Relaxed structures from a DFT study of the aqueous equilibrium [Zr(OH)2(H2O)6]²⁺ + NH3 ⇌ [Zr(NH3)(OH)2(H2O)5]²⁺ + H2O

They can include metastable forms and fragments. Learned potentials proposed many of the starting structures.

A dissolved species (13 H, 1 N, 6 O and 1 Zr atoms, charge +2, singlet), relaxed in B3LYP-D4 in a continuum of water:
21
pbc="F F F"
Zr 0.342 0.011 -0.178
N 1.24 1.962 0.783
H 2.037 2.298 0.234
H 1.578 1.828 1.741
H 0.565 2.733 0.814
O 0.58 1.152 -1.788
O -0.02 -1.388 -2.047
O -0.324 0.131 2.053
O 2.017 -0.869 0.151
O -0.694 -2.059 0.576
O -1.886 0.559 -0.316
H 0.807 2.087 -1.89
H 2.794 -1.424 0.282
H -0.649 -2.128 -2.018
H -0.854 -0.639 2.321
H -2.561 0.154 0.253
H -1.566 -2.28 0.21
H -0.771 0.915 2.415
H -2.302 0.723 -1.179
H -0.185 -0.911 -2.877
H -0.147 -2.854 0.46

A dissolved species (15 H, 1 N, 7 O and 1 Zr atoms, charge +2, singlet), relaxed in B3LYP-D4 in a continuum of water:
24
pbc="F F F"
Zr 0.103 0.308 0.149
N -0.966 0.071 2.24
H -0.742 0.874 2.833
H -1.985 0.049 2.152
H -0.688 -0.77 2.752
O 1.666 0.702 1.337
O 0.623 -1.878 1.019
O -1.082 1.921 0.353
O -1.609 -1.165 -0.285
O -0.724 0.686 -2.088
O 1.399 1.909 -0.967
O 1.435 -0.854 -1.356
H 1.848 0.24 2.167
H 1.569 -1.995 1.205
H 0.356 -2.666 0.519
H -1.057 2.621 -0.316
H -1.939 -1.809 0.364
H -2.389 -0.819 -0.749
H -0.761 -0.071 -2.696
H -1.592 1.117 -2.144
H 2.359 1.832 -0.841
H 1.246 1.969 -1.925
H 1.638 -0.468 -2.224
H 1.291 -1.803 -1.503

A dissolved species (11 H, 1 N, 5 O and 1 Zr atoms, charge +2, singlet), relaxed in B3LYP-D4 in a continuum of water:
18
pbc="F F F"
Zr 0.453 -0.21 0.249
N 0.952 1.844 -0.685
H 0.396 2.602 -0.275
H 1.936 2.092 -0.534
H 0.79 1.874 -1.696
O 1.191 0.362 1.942
O -0.533 -2.114 0.914
O -0.785 -0.381 -1.65
O 1.888 -1.165 -0.606
O -1.524 0.696 0.884
H 1.171 0.913 2.735
H -1.444 -2.114 1.255
H -0.422 -2.929 0.395
H -1.717 -0.121 -1.738
H -0.644 -1.141 -2.24
H 2.354 -1.717 -1.246
H -1.667 1.022 1.788
H -2.394 0.487 0.508

A dissolved species (15 H, 1 N, 7 O and 1 Zr atoms, charge +2, singlet), relaxed in B3LYP-D4 in a continuum of water:
24
pbc="F F F"
Zr 0.045 -0.007 0.317
N -1.859 -1.269 0.92
H -1.824 -2.223 0.551
H -1.892 -1.353 1.939
H -2.753 -0.868 0.625
O -0.603 1.226 1.759
O -1.857 1.211 -0.568
O 0.729 -1.579 1.357
O 1.968 -0.719 -0.932
O -0.757 -1.038 -1.621
O 0.65 1.6 -1.219
O 2.022 0.905 1.208
H -0.114 1.322 2.589
H -2.467 0.767 -1.179
H -2.407 1.621 0.119
H 1.677 -1.678 1.523
H 2.107 -1.68 -0.918
H 2.012 -0.46 -1.868
H -0.618 -2 -1.659
H -0.376 -0.69 -2.445
H -0.024 2.286 -1.357
H 1.513 2.044 -1.171
H 2.016 1.865 1.358
H 2.81 0.718 0.671

A dissolved species with 12 outer waters (35 H, 1 N, 17 O and 1 Zr atoms, charge +2, singlet), relaxed in B3LYP-D4 in a continuum of water:
54
pbc="F F F"
Zr 1.455 1.367 0.115
N 1.885 3.384 -0.987
H 1.164 4.09 -0.81
H 2.776 3.797 -0.693
H 1.938 3.266 -2.003
O 1.902 2.075 1.873
O 0.556 -0.481 0.799
O 0.561 0.832 -1.919
O 3.158 0.596 -0.514
O -0.602 2.277 0.304
H 1.41 2.343 2.688
H -0.401 -0.588 1.091
H 0.874 -1.364 0.429
H -0.419 0.958 -2.007
H 0.769 -0.088 -2.236
H 3.425 0.281 -1.414
H -1.069 2.158 1.175
H -1.26 2.044 -0.407
O -2.062 1.373 -1.726
H -2.588 1.931 -2.349
H -2.641 0.637 -1.424
O 1.279 -1.658 -2.643
H 1.308 -2.179 -1.8
H 0.78 -2.187 -3.282
O 3.761 -0.492 -2.945
H 3.752 0.131 -3.688
H 2.897 -0.963 -2.994
O 0.335 2.696 4.02
H 0.535 2.179 4.815
H -0.482 2.29 3.645
O -3.42 3.001 -3.458
H -3.709 2.562 -4.274
H -4.233 3.377 -3.084
O 3.97 -1.827 0.598
H 3.725 -0.915 0.31
H 4.09 -1.763 1.558
O -1.919 -0.808 1.604
H -2.524 -0.849 0.827
H -1.942 -1.695 2.034
O -1.731 -3.323 2.744
H -2.565 -3.819 2.783
H -1.442 -3.255 3.669
O 1.502 -2.72 -0.165
H 1.097 -3.478 0.328
H 2.427 -2.596 0.16
O -1.824 1.698 2.626
H -2.707 2.062 2.789
H -1.955 0.744 2.393
O 0.257 -4.66 1.272
H -0.171 -5.354 0.747
H -0.473 -4.233 1.777
O -3.507 -0.74 -0.66
H -3.496 -1.546 -1.201
H -4.448 -0.566 -0.491

A dissolved species with 12 outer waters (35 H, 1 N, 17 O and 1 Zr atoms, charge +2, singlet), relaxed in B3LYP-D4 in a continuum of water:
54
pbc="F F F"
Zr 1.21 1.544 -0.203
N 1.916 3.389 -1.403
H 1.399 4.232 -1.131
H 2.907 3.595 -1.239
H 1.797 3.283 -2.426
O 2.074 2.047 1.49
O 0.219 -0.279 0.532
O -0.328 1.375 -1.852
O 2.527 0.311 -1.055
O -0.529 2.67 0.637
H 1.623 2.415 2.272
H -0.751 -0.301 0.791
H 0.426 -1.091 -0.031
H -1.273 1.405 -1.565
H -0.225 0.569 -2.432
H 2.427 -0.658 -1.058
H -0.526 2.797 1.63
H -1.447 2.463 0.332
O 1.673 2.945 -4.346
H 0.736 2.858 -4.578
H 1.993 2.019 -4.243
O 0.744 -1.33 3.143
H 0.317 -2.195 2.92
H 0.812 -0.89 2.272
O -1.25 0.365 3.841
H -0.518 -0.301 3.722
H -1.66 0.171 4.697
O -2.692 1.586 -0.518
H -3.59 1.9 -0.698
H -2.758 0.857 0.148
O 0.162 -0.817 -3.331
H -0.398 -1.035 -4.091
H 1.025 -0.507 -3.7
O 1.014 -2.175 -1.049
H 0.623 -1.959 -1.922
H 0.794 -3.108 -0.827
O 0.487 -4.695 -0.048
H 1.279 -5.251 0.019
H -0.173 -5.255 -0.487
O -3.121 -2.911 1.617
H -3.833 -3.064 2.259
H -3.416 -3.355 0.805
O 2.557 0.391 -3.795
H 3.368 0.019 -4.174
H 2.693 0.417 -2.814
O -0.509 -3.67 2.412
H -0.129 -4.045 1.589
H -1.43 -3.437 2.168
O -0.156 2.781 3.24
H -0.479 3.499 3.805
H -0.571 1.948 3.581
O -2.291 -0.292 1.368
H -2.099 -0.018 2.296
H -2.646 -1.21 1.429

A dissolved species with 12 outer waters (39 H, 1 N, 19 O and 1 Zr atoms, charge +2, singlet), relaxed in B3LYP-D4 in a continuum of water:
60
pbc="F F F"
Zr 0.462 0.91 0.898
N -0.952 0.842 2.803
H -0.772 1.659 3.389
H -1.939 0.883 2.54
H -0.825 0.013 3.387
O 1.786 1.626 2.288
O 1.05 -0.98 2.236
O -0.77 2.537 0.808
O -1.003 -0.725 0.455
O -0.123 1.099 -1.357
O 1.935 2.395 -0.274
O 2.025 -0.37 -0.238
H 1.805 1.222 3.167
H 2.026 -1.109 2.255
H 0.662 -1.881 2.147
H -0.529 3.253 0.187
H -1.474 -1.222 1.193
H -1.711 -0.571 -0.24
H 0.062 0.378 -2.017
H -1.051 1.352 -1.473
H 2.796 2.568 0.19
H 2.169 2.062 -1.166
H 2.369 0.012 -1.086
H 1.665 -1.261 -0.478
O -2.292 -0.651 -3.896
H -2.716 -1.42 -4.31
H -2.509 0.094 -4.479
O 0.405 -0.789 -3.192
H -0.502 -0.824 -3.571
H 0.469 -1.56 -2.587
O 4.031 2.711 1.406
H 3.303 2.262 1.917
H 4.717 2.035 1.291
O 2.649 0.854 -2.565
H 1.986 0.363 -3.093
H 3.502 0.724 -3.005
O 0.358 4.632 -0.835
H 1.061 3.955 -0.726
H 0.124 4.595 -1.775
O -3.027 -0.387 -1.2
H -2.819 -0.406 -2.16
H -3.222 0.552 -0.947
O 3.79 -1.052 1.847
H 3.453 -0.807 0.961
H 4.211 -1.917 1.727
O -4.201 -2.466 0.214
H -3.844 -1.755 -0.368
H -4.182 -3.27 -0.327
O -2.333 -2.141 2.217
H -3.019 -2.43 1.57
H -1.672 -2.861 2.274
O 0.049 -3.577 2.235
H 0.259 -4.129 1.465
H 0.359 -4.084 3.002
O -3.287 2.071 -0.103
H -2.375 2.253 0.255
H -3.518 2.855 -0.622
O 0.587 -2.519 -1.01
H -0.119 -2.145 -0.44
H 0.665 -3.457 -0.784

A dissolved species with 12 outer waters (39 H, 1 N, 19 O and 1 Zr atoms, charge +2, singlet), relaxed in B3LYP-D4 in a continuum of water:
60
pbc="F F F"
Zr 0.192 0.989 0.12
N -0.968 0.861 2.195
H -0.631 1.577 2.842
H -1.966 1.027 2.062
H -0.882 -0.04 2.672
O 1.595 1.525 1.591
O 0.662 -1.115 0.998
O -1.141 2.546 0.167
O -1.559 -0.4 -0.222
O -0.248 0.948 -2.132
O 1.275 2.807 -0.892
O 2.04 0.1 -0.938
H 2.502 1.497 1.249
H 1.173 -1.09 1.834
H 1.118 -1.757 0.397
H -0.992 3.209 -0.522
H -1.746 -1.149 0.398
H -2.427 -0.041 -0.54
H -0.351 0.022 -2.482
H -1.07 1.427 -2.423
H 1.607 3.463 -0.236
H 1.979 2.641 -1.557
H 2.407 0.559 -1.728
H 2.042 -0.871 -1.111
O -0.539 -2.191 3.72
H -1.059 -1.97 4.507
H 0.238 -1.594 3.746
O -0.82 -3.495 -1.093
H -1.214 -3.275 -0.219
H -1.12 -4.392 -1.304
O -1.928 -2.576 1.341
H -1.442 -2.446 2.192
H -2.827 -2.844 1.584
O 2.989 1.835 -2.813
H 3.944 1.999 -2.872
H 2.661 1.873 -3.726
O 1.723 4.253 1.407
H 2.604 4.546 1.684
H 1.66 3.309 1.698
O 1.786 -2.61 -0.925
H 2.469 -3.28 -0.683
H 0.942 -3.091 -1.086
O -2.534 2.143 -2.915
H -3.153 1.625 -2.347
H -2.764 1.908 -3.827
O -0.642 -1.543 -3.103
H -0.751 -2.224 -2.401
H 0.085 -1.869 -3.656
O 3.694 -4.47 -0.261
H 4.465 -4.439 -0.85
H 4.063 -4.34 0.628
O 1.687 -0.421 3.463
H 1.734 0.401 2.902
H 2.597 -0.628 3.72
O -3.713 2.613 0.866
H -2.743 2.673 0.632
H -4.089 3.477 0.641
O -3.888 0.708 -1.015
H -4.713 0.204 -1.068
H -4.014 1.397 -0.307
